Relaxed crystal structures

Fe2MnGa (Fm-3m), relaxed in OFR2:
{"group": "Fm-3m", "cell": {"a": 5.617}, "sites": [["Fe", "8c", 0.25, 0.25, 0.25], ["Mn", "4b", 0.5, 0.5, 0.5], ["Ga", "4a", 0, 0, 0]]}
